Relaxed structures from a DFT study of interstitial O in amorphous InGaZnO4 (cooled at 3 K/ps)

They can include metastable forms and reference structures, such as a clean host or a free molecule. Learned potentials proposed many of the starting structures, and made any amorphous part.

A periodic cell (Ga24In24O97Zn24, charge -2), relaxed in HSE06:
169
Lattice="12.7998 0 0 0 12.7998 0 0 0 12.7998" pbc="T T T"
In 1.5 2.398 0.093
O 7.076 11.42 0.073
O 4.087 6.407 0.292
O 1.615 11.855 0.359
O 6.391 8.665 0.465
O 9.603 10.404 0.67
O 11.497 12.291 0.773
O 4.606 3.507 0.866
O 1.837 4.645 0.893
In 9.772 6.49 0.885
O 11.307 7.746 1.006
Ga 3.427 8.024 0.954
O 1.612 8.064 1.095
O 12.488 1.996 1.169
O 11.748 4.842 1.198
O 4.595 10.838 1.158
In 3.32 12.566 1.235
O 9.022 4.582 1.259
Ga 3.653 4.981 1.371
O 12.572 9.827 1.537
Ga 0.234 11.57 1.52
O 5.226 0.595 1.562
Zn 9.444 12.243 1.742
O 2.377 1.569 1.818
O 6.478 6.153 1.783
Ga 6.271 11.775 1.758
In 10.678 3.151 1.883
O 9.774 1.323 2.143
Ga 5.273 2.335 2.121
Ga 0.493 5.088 2.181
Ga 7.531 4.786 2.326
In 10.501 9.262 2.346
O 7.002 2.977 2.414
O 8.829 7.899 2.442
Zn 6.769 8.306 2.409
O 4.231 8.194 2.595
Ga 0.695 8.584 2.684
O 7.65 12.627 2.718
In 0.755 1.517 3.132
O 3.439 5.26 3.15
O 0.452 6.654 3.123
O 6.382 10.349 3.058
O 9.966 11.081 3.313
O 0.315 12.144 3.279
O 0.598 3.731 3.436
In 4.179 10.132 3.355
O 3.163 11.964 3.36
In 8.398 1.723 3.649
O 4.528 2.71 3.746
O 1.904 9.471 3.821
O 11.926 8.791 3.855
O 10.04 3.335 3.994
O 7.729 5.081 4.114
In 4.579 6.693 4.138
Zn 3.747 0.869 4.197
Zn 2.609 3.703 4.175
In 7.912 11.263 4.346
Zn 8.552 7.411 4.444
O 6.394 7.751 4.394
In 11.138 12.398 4.422
O 12.041 1.414 4.546
Zn 6.132 3.814 4.45
O 10.319 6.378 4.469
Ga 11.959 7.058 4.456
O 2.127 1.786 4.778
Zn 11.906 3.245 4.857
O 9.141 0.201 5.04
In 1.486 11.306 5.003
O 7.19 2.419 5.237
O 5.172 0.251 5.32
O 8.504 9.38 5.261
In 9.381 4.754 5.405
O 4.378 9.957 5.442
O 5.287 5.194 5.491
Zn 1.851 8.362 5.47
O 3.327 7.219 5.778
O 0.351 7.108 5.864
O 2.171 4.305 6.028
In 6.307 9.115 5.998
O 12.202 11.534 5.99
O 6.677 11.182 6.105
O 11.99 4.551 6.208
Ga 5.872 1.624 6.274
Ga 4.588 11.593 6.327
Ga 0.824 5.435 6.437
O 8.446 6.463 6.405
O 2.772 12.314 6.365
Zn 4.021 4.312 6.648
O 1.384 9.845 6.613
Zn 6.59 5.984 6.689
Zn 8.703 0.534 6.854
In 2.342 1.553 6.867
O 4.314 2.435 6.885
Zn 12.266 9.686 7.013
Ga 9.049 9.861 6.975
O 10.529 8.915 7.377
O 9.496 4.029 7.459
Ga 3.858 7.308 7.507
O 5.669 7.64 7.456
O 7.038 1.206 7.63
Zn 12.064 12.634 7.621
Zn 9.724 7.173 7.673
O 8.921 11.54 7.662
O 0.542 1.203 7.875
O 7.533 9.343 7.929
Zn 11.569 4.756 8.118
O 10.137 0.986 8.176
O 3.841 5.548 8.167
O 4.918 11.176 8.15
Zn 6.905 11.336 8.217
O 6.419 4.872 8.315
O 0.726 5.609 8.318
Zn 1.898 9.884 8.542
Ga 9.901 2.682 8.701
Zn 8.237 4.903 8.745
O 3.106 8.301 8.842
O 10.957 6.369 8.944
O 0.129 9.03 8.895
O 2.303 2.804 9.013
O 11.511 11.398 8.993
Zn 2.227 4.757 9.063
In 6.749 8.065 9.332
O 4.576 0.832 9.387
O 11.466 3.295 9.412
O 8.455 6.806 9.367
Zn 12.776 7.159 9.415
In 6.623 1.809 9.524
Ga 5.078 5.127 9.575
Ga 4.069 11.869 9.638
In 9.601 12.157 9.585
In 0.379 2.191 9.709
O 8.456 3.096 9.835
O 2.304 11.365 9.781
Ga 11.548 9.769 9.921
O 7.456 12.464 9.884
Ga 3.607 2.164 10.155
O 5.086 3.343 10.158
O 5.475 6.764 10.476
Ga 9.905 6.872 10.585
O 3.196 5.331 10.652
In 3.301 7.443 10.727
O 9.738 10.278 10.728
O 6.57 9.496 10.814
O 11.3 8.081 10.863
O 1.143 7.151 11.193
Zn 1.099 11.865 11.247
O 4.905 11.615 11.29
O 0.191 0.923 11.354
O 0.632 3.719 11.381
O 10.222 0.04 11.477
O 12.412 10.422 11.548
Ga 6.54 12.526 11.512
O 6.628 1.569 11.642
O 10.171 5.343 11.61
O 3.049 1.682 11.78
In 8.745 3.759 11.883
Zn 1.63 5.357 11.851
Zn 11.705 4.238 12.003
O 6.923 4.661 11.954
Zn 5.624 3.195 12.097
O 8.607 7.403 12.089
O 3.745 8.903 12.124
In 8.189 9.493 12.178
Ga 10.742 11.169 12.182
Ga 5.279 9.987 12.28
O 10.451 2.706 12.436
Ga 11.454 1.086 12.502
In 6.346 6.623 12.543
In 12.77 8.443 12.502
